Relaxed point defects in GaIn4As5 (P21)

Each is one defect in a periodic cell, named by the atoms that it adds and removes. Nearby atoms may have rearranged, and its site needn't be the most stable one. Unless it was free, the lattice is the bulk crystal's, which may come from another functional.

One As vacancy (As29Ga6In24, charge +3), relaxed in r2SCAN:
59
Lattice="-7.3504 -6.9808 -0.0009 3.6724 -6.9808 -10.6139 3.678 -6.9808 10.6148" pbc="T T T"
As -2.605 -14.799 -8.571
Ga 2.434 -6.982 -8.524
As 1.308 -7.808 -6.494
In -1.223 -14.537 -6.408
In 1.744 -10.361 -6.357
In 2.419 -6.97 -4.255
As -2.451 -14.803 -4.155
In 2.468 -14.001 -4.242
In 4.896 -10.496 -4.153
As -2.425 -7.812 -4.217
As 2.373 -11.353 -4.063
As -5.048 -11.32 -4.134
In -2.693 -10.332 -3.732
Ga 1.228 -17.461 -2.171
As -1.081 -18.296 -2.08
As 1.279 -14.997 -2.126
As -1.031 -11.357 -2.063
Ga 1.239 -10.402 -2.094
As -6.091 -8.007 -2.147
As 1.256 -7.965 -2.125
In -1.169 -6.955 -2.058
As -1.13 -4.32 -2.109
Ga 1.171 -3.488 -2.096
In -1.143 -14.01 -2.022
As 2.435 -18.335 -0.198
As -4.934 -11.318 -0.164
As 2.395 -11.29 -0.125
In -4.881 -7.021 -0.054
In 2.452 -13.925 -0.038
In -2.432 -10.486 0.046
In 4.885 -10.465 0.012
In 2.432 -6.98 0.003
In -2.456 -3.42 -0.022
As -2.415 -14.8 0.146
As 4.95 -14.761 0.113
As -2.39 -7.84 0.11
In 0.918 -17.307 1.61
In 1.172 -3.515 1.997
As 1.08 -14.765 2.08
Ga -1.262 -13.949 2.119
As -1.247 -11.489 2.144
In 1.18 -10.467 2.082
As 1.1 -7.821 2.121
Ga -1.217 -7.03 2.078
As -1.287 -4.552 2.058
As 6.053 -11.499 2.183
As -2.414 -14.757 4.129
As -2.328 -7.819 4.13
In 2.452 -14.007 4.191
As 2.425 -11.369 4.217
As -4.96 -11.26 4.21
In 2.431 -6.924 4.2
In -2.431 -10.494 4.268
In 4.865 -10.392 4.274
In -1.255 -13.945 6.337
In 1.233 -10.458 6.385
As 1.282 -7.824 6.385
As -1.264 -11.311 6.468
In 2.516 -6.977 8.529

One As vacancy (As29Ga6In24, charge -3), relaxed in r2SCAN:
59
Lattice="-7.3504 -6.9808 -0.0009 3.6724 -6.9808 -10.6139 3.678 -6.9808 10.6148" pbc="T T T"
Ga 2.462 -6.988 -8.405
As -2.502 -14.687 -8.299
In -2.206 -10.386 -7.912
In 0.629 -10.776 -6.675
As 1.219 -7.967 -6.492
In -1.074 -13.439 -6.19
In -2.445 -10.772 -4.844
In 2.435 -13.931 -4.309
As 2.228 -11.28 -4.342
As -2.369 -7.981 -4.267
In 2.398 -7.018 -4.311
As -2.424 -14.825 -4.239
In 4.779 -10.466 -4.232
As -5.014 -11.339 -4.1
As -1.149 -11.297 -2.334
Ga 1.197 -10.522 -2.219
As -1.118 -18.283 -2.128
As 1.281 -14.974 -2.14
In -1.186 -13.954 -2.09
As -6.055 -7.993 -2.092
As 1.265 -8.02 -2.126
In -1.196 -7.021 -2.12
As -1.137 -4.348 -2.127
Ga 1.183 -3.502 -2.108
Ga 1.228 -17.462 -2.04
As 2.44 -11.311 -0.189
As -4.979 -11.291 -0.109
In -2.449 -10.476 -0.147
In 2.472 -13.968 -0.004
In 2.457 -6.975 -0.02
In -2.494 -3.553 0.005
As 2.303 -18.228 0.084
As -2.373 -14.798 0.14
In 4.989 -10.49 0.078
As -2.408 -7.817 0.117
In -4.947 -6.933 0.087
As 4.997 -14.819 0.17
In 1.151 -10.502 1.994
As 1.108 -14.734 2.116
Ga -1.206 -13.932 2.123
As -1.308 -11.461 2.059
As 1.132 -7.845 2.098
Ga -1.189 -6.998 2.106
As -1.21 -4.514 2.102
In 1.198 -3.395 2.136
As -1.108 -18.45 2.211
As -2.362 -14.801 4.142
As -2.365 -7.861 4.11
In 2.464 -13.886 4.216
As 2.391 -11.255 4.194
In 2.469 -6.993 4.211
As -4.913 -11.341 4.25
In -2.412 -10.484 4.281
In 4.91 -10.497 4.276
In -1.14 -14.007 6.362
In 1.203 -10.441 6.406
As 1.269 -7.802 6.425
As -1.279 -11.342 6.539
In 2.534 -6.975 8.583

One As vacancy (As29Ga6In24, charge +1), relaxed in r2SCAN:
59
Lattice="-7.3504 -6.9808 -0.0009 3.6724 -6.9808 -10.6139 3.678 -6.9808 10.6148" pbc="T T T"
Ga 2.493 -6.891 -8.576
As -2.609 -14.838 -8.53
As 1.31 -7.75 -6.543
In -1.266 -13.977 -6.444
As -1.255 -11.332 -6.435
In 1.107 -10.301 -6.048
In 2.474 -6.974 -4.291
As -2.386 -14.804 -4.213
In 2.476 -13.987 -4.246
As -4.956 -11.313 -4.165
In -2.453 -10.464 -4.203
In 4.996 -10.46 -4.208
As -2.416 -7.825 -4.232
As 2.481 -11.329 -4.074
As 1.278 -8.005 -2.172
Ga 1.22 -3.53 -2.154
As -0.991 -18.295 -2.083
Ga 1.347 -17.45 -2.066
As 1.278 -14.976 -2.119
In -1.153 -13.951 -2.06
As -1.092 -11.306 -2.106
Ga 1.228 -10.476 -2.101
As -6.059 -8.017 -2.144
In -1.135 -6.962 -2.111
As -1.124 -4.324 -2.078
As 2.647 -18.264 -0.068
As -5.042 -11.293 -0.095
As 2.425 -11.309 -0.127
In 2.436 -6.944 -0.076
In 2.46 -13.959 -0.011
In -2.505 -10.502 -0.001
In 4.931 -10.445 -0.022
In -4.948 -6.951 -0.005
As -2.412 -14.778 0.115
As 4.969 -14.804 0.137
As -2.428 -7.832 0.053
In -2.076 -3.513 0.286
In 0.62 -3.548 1.895
In 1.217 -17.416 1.995
As -1.231 -18.4 2.119
As 1.084 -14.775 2.093
Ga -1.249 -13.954 2.106
As -1.293 -11.477 2.129
In 1.171 -10.519 2.075
As 1.159 -7.839 2.087
Ga -1.219 -7.535 2.092
As -2.413 -14.764 4.122
As 2.179 -4.306 4.052
In 2.44 -13.952 4.187
As 2.431 -11.318 4.237
In -2.608 -10.516 4.219
As -2.419 -7.832 4.163
In 2.423 -6.93 4.229
In 4.909 -10.427 4.251
In -1.236 -13.956 6.336
As -1.347 -11.308 6.447
In 1.176 -10.478 6.409
As 1.282 -7.839 6.411
In 2.544 -6.993 8.563

One As vacancy (As29Ga6In24, charge -1), relaxed in r2SCAN:
59
Lattice="-7.3504 -6.9808 -0.0009 3.6724 -6.9808 -10.6139 3.678 -6.9808 10.6148" pbc="T T T"
Ga 2.478 -6.934 -8.472
As -2.53 -14.682 -8.362
In -1.984 -10.439 -8.302
In 0.721 -10.418 -6.741
As 1.264 -7.789 -6.495
In -1.412 -13.565 -6.133
In -2.265 -10.988 -4.499
As 2.139 -11.249 -4.357
In 2.365 -13.898 -4.3
In 4.726 -10.515 -4.253
As -2.37 -8.121 -4.333
In 2.389 -7.011 -4.23
As -2.478 -14.881 -4.099
As -4.921 -11.341 -4.133
Ga 1.211 -17.466 -2.158
Ga 1.259 -10.519 -2.162
In -1.209 -7.107 -2.164
As -1.072 -4.41 -2.221
As -1.143 -18.278 -2.141
As 1.277 -14.986 -2.129
As -1.062 -11.347 -2.103
As -6.089 -8.002 -2.126
As 1.257 -8.032 -2.081
Ga 1.24 -3.51 -2.139
In -1.172 -13.997 -1.984
As 2.407 -18.286 -0.142
As -4.982 -11.281 -0.095
As 2.501 -11.33 -0.141
In -2.397 -3.56 -0.096
In 2.474 -13.995 0.015
In -2.459 -10.476 -0.02
In -4.93 -6.973 0.025
In 2.402 -6.958 0.035
As 4.997 -14.83 0.15
In 5.04 -10.467 0.097
As -2.411 -7.817 0.109
As -2.425 -14.792 0.204
In 1.171 -10.48 2.005
As 1.103 -14.782 2.141
As -1.281 -11.453 2.143
As 1.05 -7.826 2.14
Ga -1.272 -6.954 2.124
As -1.248 -4.478 2.097
In 1.18 -3.398 2.132
As -0.958 -18.411 2.204
Ga -1.233 -13.951 2.168
As -2.559 -7.697 4.129
As -2.405 -14.815 4.154
In 2.45 -13.873 4.216
As -4.947 -11.334 4.242
As 2.445 -11.247 4.186
In 4.979 -10.501 4.244
In 2.435 -6.992 4.222
In -2.487 -10.399 4.287
In -1.149 -14.05 6.338
In 1.22 -10.418 6.377
As 1.203 -7.781 6.419
As -1.258 -11.349 6.46
In 2.5 -6.964 8.56

One As vacancy (As29Ga6In24, charge -2, atomic moments summing to 0.6 μB), relaxed in r2SCAN:
59
Lattice="-7.3504 -6.9808 -0.0009 3.6724 -6.9808 -10.6139 3.678 -6.9808 10.6148" pbc="T T T"
Ga 2.477 -6.962 -8.438
As -2.515 -14.7 -8.343
In -2.085 -10.434 -8.075
In 0.686 -10.581 -6.704
As 1.246 -7.877 -6.493
In -1.241 -13.511 -6.189
In -2.35 -10.866 -4.718
In 2.403 -13.918 -4.304
As 2.176 -11.269 -4.347
As -2.377 -8.031 -4.295
In 2.398 -7.011 -4.268
As -2.447 -14.847 -4.179
In 4.748 -10.485 -4.246
As -4.969 -11.338 -4.113
As -1.114 -11.318 -2.24
Ga 1.222 -10.522 -2.186
As -1.108 -4.374 -2.167
As -1.136 -18.28 -2.135
Ga 1.213 -17.46 -2.089
As 1.278 -14.978 -2.133
As -6.071 -7.997 -2.111
As 1.261 -8.027 -2.106
In -1.202 -7.058 -2.14
Ga 1.209 -3.507 -2.122
In -1.179 -13.969 -2.043
As 2.471 -11.325 -0.162
As -4.978 -11.291 -0.106
In -2.451 -10.481 -0.091
As 2.346 -18.252 -0.012
In 2.471 -13.989 0.013
In 2.433 -6.972 0.004
In -2.453 -3.551 -0.042
In 5.017 -10.482 0.092
As -2.412 -7.82 0.111
In -4.938 -6.95 0.051
As -2.394 -14.796 0.17
As 4.997 -14.82 0.163
In 1.161 -10.492 1.999
As 1.109 -14.766 2.141
Ga -1.217 -13.947 2.147
As -1.292 -11.462 2.098
As 1.093 -7.837 2.116
Ga -1.23 -6.983 2.11
As -1.23 -4.503 2.097
In 1.189 -3.406 2.126
As -1.03 -18.43 2.223
As -2.384 -14.807 4.149
As -2.452 -7.789 4.117
In 2.458 -13.875 4.223
As -4.932 -11.337 4.246
As 2.414 -11.25 4.19
In 2.451 -6.992 4.214
In 4.939 -10.497 4.272
In -2.447 -10.446 4.282
In -1.149 -14.018 6.351
In 1.21 -10.429 6.395
As 1.238 -7.789 6.423
As -1.272 -11.338 6.509
In 2.52 -6.968 8.574

One As vacancy (As29Ga6In24, charge -4, atomic moments summing to 0.5 μB), relaxed in r2SCAN:
59
Lattice="-7.3504 -6.9808 -0.0009 3.6724 -6.9808 -10.6139 3.678 -6.9808 10.6148" pbc="T T T"
As -2.543 -14.756 -8.36
Ga 2.446 -6.984 -8.431
In -2.203 -10.539 -7.931
In 0.565 -10.713 -6.489
As 1.238 -7.919 -6.487
In -1.148 -13.385 -6.325
In -2.285 -10.718 -4.856
As -2.398 -14.808 -4.28
In 2.43 -13.936 -4.306
As 2.293 -11.291 -4.286
As -2.375 -7.933 -4.256
In 2.429 -6.979 -4.316
In 4.813 -10.453 -4.201
As -4.918 -11.299 -4.112
As -1.149 -11.294 -2.291
Ga 1.2 -10.533 -2.203
As -1.095 -18.289 -2.115
As 1.272 -14.981 -2.14
In -1.192 -13.948 -2.112
As -6.059 -7.995 -2.107
As 1.267 -8.02 -2.148
In -1.193 -7.004 -2.114
As -1.115 -4.332 -2.104
Ga 1.217 -3.507 -2.14
Ga 1.25 -17.469 -2.041
As 2.423 -11.308 -0.174
As -4.973 -11.303 -0.12
In -2.436 -10.483 -0.113
As 2.327 -18.242 0.042
In 2.439 -13.971 0.01
In 2.453 -6.983 -0.039
In -2.479 -3.556 0.038
As -2.374 -14.797 0.128
In 4.964 -10.489 0.062
As -2.408 -7.821 0.119
In -4.949 -6.944 0.073
As 4.967 -14.821 0.158
In 1.153 -10.483 2.011
As 1.109 -14.805 2.125
Ga -1.188 -13.951 2.12
As -1.296 -11.475 2.083
As 1.117 -7.825 2.093
Ga -1.219 -6.985 2.123
In 1.133 -3.449 2.103
As -1.147 -18.455 2.174
As -1.293 -4.508 2.19
As -2.365 -14.81 4.135
As -2.401 -7.849 4.115
In 2.463 -13.89 4.204
As -4.927 -11.33 4.237
As 2.4 -11.252 4.203
In 2.471 -6.981 4.207
In -2.422 -10.472 4.272
In 4.932 -10.513 4.282
In -1.151 -13.995 6.355
In 1.205 -10.455 6.42
As 1.267 -7.811 6.418
As -1.29 -11.332 6.524
In 2.529 -6.98 8.584

One Ga vacancy (As30Ga5In24, charge -3), relaxed in r2SCAN:
59
Lattice="-7.3504 -6.9808 -0.0009 3.6724 -6.9808 -10.6139 3.678 -6.9808 10.6148" pbc="T T T"
As -2.554 -14.775 -8.509
Ga 2.477 -6.969 -8.5
In 1.289 -10.466 -6.466
As 1.292 -7.795 -6.487
In -1.098 -14.019 -6.413
As -1.231 -11.341 -6.387
In 2.361 -14.018 -4.416
In 4.886 -10.505 -4.254
As -2.417 -14.827 -4.238
As 2.366 -11.333 -4.165
In -2.438 -10.473 -4.211
As -2.406 -7.826 -4.206
In 2.433 -6.998 -4.243
As -4.959 -11.321 -4.108
As 1.286 -14.975 -2.163
As -1.09 -18.292 -2.128
Ga 1.243 -17.458 -2.117
In -1.167 -13.971 -2.085
As -1.104 -11.313 -2.086
Ga 1.228 -10.47 -2.149
As -6.095 -8.021 -2.125
As 1.241 -7.99 -2.101
As -1.122 -4.358 -2.073
Ga 1.207 -3.534 -2.076
In -1.266 -7.052 -1.932
As 2.432 -18.316 -0.147
As -4.962 -11.338 -0.086
As 2.386 -11.307 -0.127
In 2.443 -13.957 -0.026
In 4.901 -10.465 -0.007
In -2.482 -10.346 0.015
In -4.775 -7.056 -0.029
As -2.391 -14.792 0.121
As 4.959 -14.778 0.129
In 2.391 -7.038 0.112
In -2.389 -3.493 0.128
As -2.274 -7.744 0.4
As -1.266 -18.453 2.133
In 1.203 -17.493 2.058
As 1.106 -14.82 2.102
Ga -1.216 -13.942 2.109
As -1.27 -11.474 2.128
In 1.166 -10.356 2.066
As 0.854 -7.76 2.108
As -1.288 -4.73 2.132
In 1.016 -3.486 2.066
As -2.264 -7.762 3.87
As -2.383 -14.799 4.126
In 2.407 -7.036 4.069
In 2.45 -13.953 4.207
As -4.937 -11.347 4.164
As 2.399 -11.316 4.22
In 4.897 -10.47 4.288
In -2.48 -10.358 4.257
In -1.234 -13.97 6.351
In 1.223 -10.453 6.441
As 1.246 -7.808 6.361
As -1.296 -11.314 6.462
In 2.499 -6.993 8.521

One Ga vacancy (As30Ga5In24, charge -2, atomic moments summing to 0.6 μB), relaxed in r2SCAN:
59
Lattice="-7.3504 -6.9808 -0.0009 3.6724 -6.9808 -10.6139 3.678 -6.9808 10.6148" pbc="T T T"
As -2.558 -14.777 -8.481
Ga 2.47 -6.957 -8.493
In 1.289 -10.466 -6.479
As 1.287 -7.797 -6.488
In -1.084 -14.014 -6.388
As -1.228 -11.341 -6.385
In 2.362 -14.013 -4.408
In 2.445 -6.989 -4.261
As -2.411 -14.827 -4.229
As 2.366 -11.335 -4.176
In -2.439 -10.467 -4.217
In 4.882 -10.501 -4.247
As -2.421 -7.82 -4.191
As -4.957 -11.315 -4.122
As 1.282 -14.981 -2.164
Ga 1.23 -10.475 -2.159
As -1.089 -18.295 -2.124
Ga 1.242 -17.459 -2.123
In -1.167 -13.973 -2.073
As -1.102 -11.313 -2.096
As -6.063 -8.011 -2.103
As 1.259 -7.993 -2.123
As -1.108 -4.341 -2.073
Ga 1.226 -3.523 -2.091
In -1.218 -7.023 -1.945
As 2.441 -18.3 -0.138
As -4.963 -11.326 -0.088
As 2.386 -11.315 -0.138
In 2.434 -13.964 -0.022
In 4.899 -10.471 -0.007
In -2.459 -10.403 0.026
In -4.8 -7.014 0.029
As -2.4 -14.8 0.127
As 4.958 -14.776 0.133
In 2.392 -7.026 0.086
In -2.375 -3.482 0.129
As -2.271 -7.786 0.361
In 1.151 -10.386 2.045
As -1.264 -18.45 2.131
In 1.203 -17.488 2.065
As 1.096 -14.822 2.112
Ga -1.232 -13.961 2.12
As -1.274 -11.499 2.147
As 0.853 -7.781 2.077
As -1.284 -4.75 2.128
In 1.01 -3.481 2.058
As -2.249 -7.763 3.848
As -2.421 -14.802 4.126
In 2.372 -7.007 4.097
In 2.445 -13.951 4.215
As -4.949 -11.335 4.165
As 2.394 -11.313 4.209
In 4.891 -10.472 4.278
In -2.484 -10.354 4.254
In -1.249 -13.96 6.351
In 1.224 -10.462 6.43
As 1.248 -7.819 6.373
As -1.298 -11.31 6.458
In 2.515 -6.988 8.54

One In vacancy (As30Ga6In23, charge -3), relaxed in r2SCAN:
59
Lattice="-7.3504 -6.9808 -0.0009 3.6724 -6.9808 -10.6139 3.678 -6.9808 10.6148" pbc="T T T"
Ga 2.558 -7.058 -8.507
As -2.455 -14.698 -8.193
As 1.299 -7.825 -6.483
As -1.28 -11.662 -6.385
In 1.063 -10.496 -6.339
As -2.24 -14.701 -4.537
In 2.382 -14 -4.41
In -2.383 -10.488 -4.329
In 2.594 -7.039 -4.286
As 2.396 -11.325 -4.163
In 4.873 -10.319 -4.23
As -2.411 -7.825 -4.222
As -4.928 -11.334 -4.116
As 1.25 -14.964 -2.172
In -1.258 -14.018 -2.218
Ga 1.225 -10.497 -2.151
As 1.282 -8.004 -2.16
As -1.107 -18.278 -2.142
Ga 1.23 -17.443 -2.086
As -1.104 -11.325 -2.131
As -6.082 -7.993 -2.105
As -1.092 -4.341 -2.096
Ga 1.239 -3.497 -2.126
In -1.172 -7.008 -2.049
As 2.373 -18.31 -0.085
As -4.971 -11.294 -0.098
As 2.406 -11.319 -0.139
In 2.431 -13.986 -0.035
In -2.441 -10.461 -0.012
In 4.927 -10.469 0.012
In 2.444 -6.976 -0.023
As -2.378 -14.787 0.097
As 4.949 -14.82 0.135
In -5.003 -7.036 0.143
In -2.453 -3.535 0.053
As -2.416 -7.803 0.161
As -1.246 -18.498 2.118
As 1.102 -14.81 2.112
Ga -1.218 -13.961 2.106
As -1.287 -11.483 2.149
In 1.156 -10.475 2.051
As 1.105 -7.822 2.097
In 1.125 -3.349 2.092
In 1.23 -17.49 2.208
Ga -1.259 -7.038 2.226
As -1.261 -4.529 2.183
As -2.379 -14.818 4.126
As -2.663 -7.727 4.102
In 2.48 -13.952 4.199
As -4.928 -11.31 4.214
As 2.416 -11.307 4.221
In 2.455 -6.959 4.199
In 4.939 -10.508 4.271
In -2.449 -10.331 4.27
In -1.233 -13.963 6.359
In 1.207 -10.467 6.426
As 1.246 -7.824 6.395
As -1.306 -11.311 6.487
In 2.498 -6.979 8.548

One In vacancy (As30Ga6In23, charge -2, atomic moments summing to 0.6 μB), relaxed in r2SCAN:
59
Lattice="-7.3504 -6.9808 -0.0009 3.6724 -6.9808 -10.6139 3.678 -6.9808 10.6148" pbc="T T T"
Ga 2.511 -7.013 -8.45
As -2.486 -14.738 -8.263
As 1.289 -7.83 -6.452
As -1.286 -11.691 -6.392
In 1.05 -10.5 -6.35
As -2.222 -14.699 -4.571
In 2.37 -13.981 -4.376
In -2.386 -10.489 -4.345
In 2.608 -7.036 -4.264
As 2.391 -11.316 -4.17
In 4.871 -10.312 -4.235
As -2.412 -7.83 -4.216
As -4.924 -11.335 -4.109
As 1.254 -14.969 -2.158
In -1.253 -14.007 -2.218
Ga 1.224 -10.495 -2.158
As 1.289 -8.006 -2.153
As -1.109 -18.27 -2.145
Ga 1.23 -17.444 -2.105
As -1.105 -11.324 -2.143
As -6.096 -7.99 -2.093
In -1.159 -7.002 -2.058
As -1.091 -4.338 -2.103
Ga 1.236 -3.492 -2.126
As 2.376 -18.291 -0.088
As -4.968 -11.294 -0.103
As 2.407 -11.322 -0.143
In 2.44 -13.98 -0.015
In -2.438 -10.467 -0.019
In 4.923 -10.466 0.006
In 2.439 -6.976 -0.011
In -2.445 -3.529 0.041
As -2.384 -14.789 0.089
As 4.975 -14.818 0.15
As -2.399 -7.808 0.15
In -4.957 -7.005 0.12
In 1.156 -10.479 2.045
As -1.244 -18.478 2.127
As 1.103 -14.807 2.118
Ga -1.224 -13.965 2.105
As -1.284 -11.489 2.141
As 1.098 -7.829 2.106
In 1.143 -3.404 2.105
In 1.238 -17.477 2.208
Ga -1.26 -7.028 2.218
As -1.271 -4.522 2.181
As -2.379 -14.82 4.132
As -2.647 -7.742 4.104
In 2.469 -13.941 4.213
As -4.928 -11.333 4.231
As 2.416 -11.303 4.217
In 2.453 -6.979 4.208
In 4.937 -10.504 4.283
In -2.453 -10.352 4.255
In -1.232 -13.964 6.366
In 1.207 -10.468 6.419
As 1.23 -7.827 6.399
As -1.305 -11.312 6.477
In 2.491 -6.964 8.552

One interstitial As atom (As31Ga6In24, charge +1), loosely relaxed in r2SCAN:
61
Lattice="-7.3504 -6.9808 -0.0009 3.6724 -6.9808 -10.6139 3.678 -6.9808 10.6148" pbc="T T T"
Ga 2.503 -7.057 -8.564
As -2.56 -14.868 -8.512
As 1.338 -7.756 -6.495
In -1.29 -13.942 -6.412
As -1.291 -11.298 -6.399
In 1.182 -10.416 -6.351
In 2.26 -13.92 -4.285
As -2.38 -7.702 -4.27
As -2.393 -14.86 -4.213
In 4.884 -10.513 -4.206
In -2.395 -10.354 -4.211
In 2.488 -7.067 -4.203
As 2.349 -11.282 -4.146
As -4.832 -11.405 -3.92
As -6.148 -8.004 -2.18
As -1.117 -18.255 -2.08
Ga 1.198 -17.423 -2.115
As 1.187 -14.955 -2.13
As -1.096 -11.274 -2.106
Ga 1.222 -10.467 -2.114
As 1.25 -8.011 -2.095
In -1.167 -6.986 -2.072
As -1.104 -4.346 -2.111
Ga 1.171 -3.479 -2.08
In -1.23 -13.924 -2.05
As 2.399 -18.287 -0.159
In 2.539 -13.923 -0.138
As -4.983 -11.301 -0.112
As 2.386 -11.291 -0.131
In -4.996 -6.978 -0.053
In -2.474 -10.477 0.006
In 4.856 -10.418 0.037
As -2.511 -7.822 0.045
In 2.368 -6.954 0.034
In -2.45 -3.503 -0.016
As -2.447 -14.769 0.15
As 4.991 -14.831 0.089
As -1.157 -18.561 1.995
In 1.226 -17.401 2.035
As 1.255 -14.735 1.982
Ga -1.082 -13.989 2.023
In 1.038 -10.442 1.994
As 0.816 -7.783 2.015
Ga -1.455 -6.945 2.045
As -1.326 -4.487 2.142
In 1.144 -3.555 2.1
As -1.332 -11.539 2.151
As 3.576 -8.836 3.241
As -1.575 -15.206 4.126
In 2.528 -13.881 4.125
As -2.48 -7.84 4.098
As -4.953 -11.424 4.236
As 2.51 -11.033 4.216
In 5.338 -10.897 4.338
In -2.493 -10.489 4.278
In 1.987 -7.031 4.276
In -1.249 -13.916 6.387
As -1.315 -11.292 6.486
In 1.191 -10.421 6.46
As 1.058 -7.807 6.548
In 2.5 -6.919 8.549

One interstitial As atom (As31Ga6In24, charge +3), loosely relaxed in r2SCAN:
61
Lattice="-7.3504 -6.9808 -0.0009 3.6724 -6.9808 -10.6139 3.678 -6.9808 10.6148" pbc="T T T"
As -2.548 -14.853 -8.516
Ga 2.506 -7.081 -8.493
As 1.264 -7.824 -6.479
In -1.231 -13.982 -6.427
As -1.316 -11.344 -6.376
In 1.175 -10.48 -6.36
In 2.448 -13.983 -4.321
In 2.453 -7.008 -4.28
As -2.423 -14.817 -4.239
In -2.427 -10.484 -4.153
In 4.884 -10.46 -4.244
As 2.392 -11.341 -4.145
As -2.465 -7.856 -4.121
As -4.917 -11.358 -4.025
Ga 1.169 -10.41 -2.266
As -1.069 -18.352 -2.194
Ga 1.23 -17.487 -2.153
As 1.214 -15.028 -2.244
In -1.19 -13.974 -2.1
As -6.084 -8.013 -2.123
As 1.266 -7.989 -2.138
As -1.061 -4.358 -2.09
Ga 1.24 -3.486 -2.076
As -1.069 -11.338 -2.041
In -1.176 -7 -2.009
As 2.379 -18.304 -0.151
In 2.381 -14.068 -0.155
As -4.955 -11.333 -0.112
In 5.048 -10.399 -0.124
As 2.464 -11.344 -0.041
In -2.474 -10.459 0.028
In -4.918 -6.993 -0.014
In 2.444 -6.989 -0.015
In -2.456 -3.491 0.013
As -2.39 -14.78 0.123
As 4.938 -14.791 0.114
As -2.419 -7.823 0.149
In 1.319 -17.348 2.052
As 1.119 -14.73 2.111
Ga -1.222 -13.975 2.111
As 3.628 -12.282 2.062
As -1.335 -11.517 2.146
In 0.994 -10.369 2.058
As 1.074 -7.765 2.098
Ga -1.264 -6.968 2.115
As -1.292 -4.507 2.137
In 1.151 -3.537 2.069
As 6.067 -11.532 2.176
As -2.378 -14.779 4.12
As 2.486 -11.303 4.147
As -2.401 -7.822 4.111
As -4.945 -11.346 4.211
In 2.458 -6.989 4.188
In 2.407 -14.031 4.345
In -2.484 -10.452 4.268
In 5.024 -10.392 4.432
In -1.263 -13.975 6.358
As -1.299 -11.344 6.449
As 1.266 -7.843 6.372
In 1.15 -10.441 6.558
In 2.517 -7.034 8.535

One interstitial As atom (As31Ga6In24, charge -1), loosely relaxed in r2SCAN:
61
Lattice="-7.3504 -6.9808 -0.0009 3.6724 -6.9808 -10.6139 3.678 -6.9808 10.6148" pbc="T T T"
Ga 2.662 -7.198 -8.463
As -4.224 -11.975 -7.613
In -1.224 -13.974 -6.456
As 1.267 -7.922 -6.517
As -1.17 -11.336 -6.427
In 1.285 -10.537 -6.307
In -2.579 -10.482 -4.357
In 2.412 -6.939 -4.37
As -2.438 -14.797 -4.255
In 2.429 -13.989 -4.254
As -2.447 -7.841 -4.267
In 4.869 -10.451 -4.164
As 2.243 -4.295 -4.217
As 2.388 -11.349 -4.082
As -1.229 -11.299 -2.235
Ga 1.051 -10.45 -2.227
As 1.233 -7.992 -2.225
Ga 1.154 -17.417 -2.074
As 1.282 -14.951 -2.078
In -1.156 -13.936 -2.128
As -6.104 -8.014 -2.145
In -1.199 -7.004 -2.109
As -1.122 -4.354 -2.073
Ga 1.187 -3.512 -2.148
As -1.136 -18.268 -2.043
As 2.461 -18.314 -0.191
As -4.961 -11.388 -0.197
As 2.198 -11.21 -0.234
In 4.74 -10.351 -0.079
In 2.401 -7.041 -0.076
In 2.489 -13.828 0.042
In -2.477 -10.509 -0.043
In -4.883 -7.011 -0.043
In -2.405 -3.456 0.029
As -2.411 -14.734 0.069
As -2.379 -7.857 0.099
As 4.992 -14.768 0.165
In 1.27 -17.45 1.97
As 4.553 -11.714 2.046
In 1.238 -3.681 2.04
As 1.082 -14.796 2.075
Ga -1.251 -13.969 2.082
As -1.341 -11.501 2.112
In 1.095 -10.488 2.08
As -6.085 -8.056 2.062
As 1.094 -7.832 2.099
Ga -1.232 -7.013 2.101
As -1.25 -4.546 2.135
As -2.414 -14.75 4.117
As -2.377 -7.847 4.13
In 2.459 -13.926 4.159
In 2.413 -7.005 4.229
As -4.969 -11.369 4.277
In -2.491 -10.49 4.263
In 4.558 -10.349 4.276
As 2.101 -11.311 4.385
In -1.25 -13.956 6.349
As 1.245 -7.844 6.442
As -1.444 -11.318 6.538
In 1.026 -10.474 6.581
In 2.506 -6.961 8.569

One interstitial As atom (As31Ga6In24, charge -3), loosely relaxed in r2SCAN:
61
Lattice="-7.3504 -6.9808 -0.0009 3.6724 -6.9808 -10.6139 3.678 -6.9808 10.6148" pbc="T T T"
Ga 2.633 -7.314 -8.451
As -4.229 -12.198 -7.394
As -1.339 -11.279 -6.635
In -1.271 -13.903 -6.462
As 1.25 -8.043 -6.502
In 1.14 -10.65 -6.245
In 2.446 -6.837 -4.503
In -2.474 -10.442 -4.397
As -2.384 -7.772 -4.357
As -2.439 -14.772 -4.25
In 2.42 -13.982 -4.237
As -5.06 -11.188 -4.174
In 4.83 -10.434 -4.178
As 2.358 -11.352 -4.039
As 1.253 -7.952 -2.302
As -1.171 -11.276 -2.216
As -6.105 -7.958 -2.167
In -1.188 -6.988 -2.155
As -1.166 -18.245 -2.076
Ga 1.154 -17.467 -2.087
As 1.275 -14.969 -2.077
In -1.167 -13.93 -2.096
Ga 1.126 -10.423 -2.099
Ga 1.188 -3.448 -2.132
As -1.116 -4.328 -2.038
As -4.959 -11.357 -0.205
As 2.461 -11.102 -0.175
As 2.405 -18.3 -0.137
In -2.475 -10.472 -0.062
In 2.378 -7.014 -0.131
In 2.442 -13.753 0.035
In -4.893 -6.978 -0.048
As 4.962 -14.761 0.147
As -2.449 -14.687 0.088
As -2.379 -7.821 0.066
In -2.459 -3.453 0.056
In 5.34 -10.321 0.271
In 0.567 -17.384 1.59
Ga -1.21 -13.848 2.03
As -6.071 -8.086 2.045
In 1.238 -3.697 2.041
As 1.085 -14.738 2.083
As -1.309 -11.392 2.107
In 1.161 -10.448 2.051
As 1.091 -7.785 2.075
Ga -1.24 -6.984 2.086
As 4.518 -11.866 2.235
As -1.264 -4.523 2.164
In 2.572 -13.765 4.031
As -2.388 -14.7 4.068
As -2.405 -7.792 4.125
In 2.434 -6.989 4.21
As -4.955 -11.35 4.28
In -2.484 -10.428 4.263
In 4.576 -10.306 4.327
As 2.085 -11.189 4.438
In -1.209 -13.947 6.312
As 1.248 -7.801 6.434
As -1.429 -11.304 6.517
In 1.016 -10.418 6.643
In 2.5 -6.916 8.568
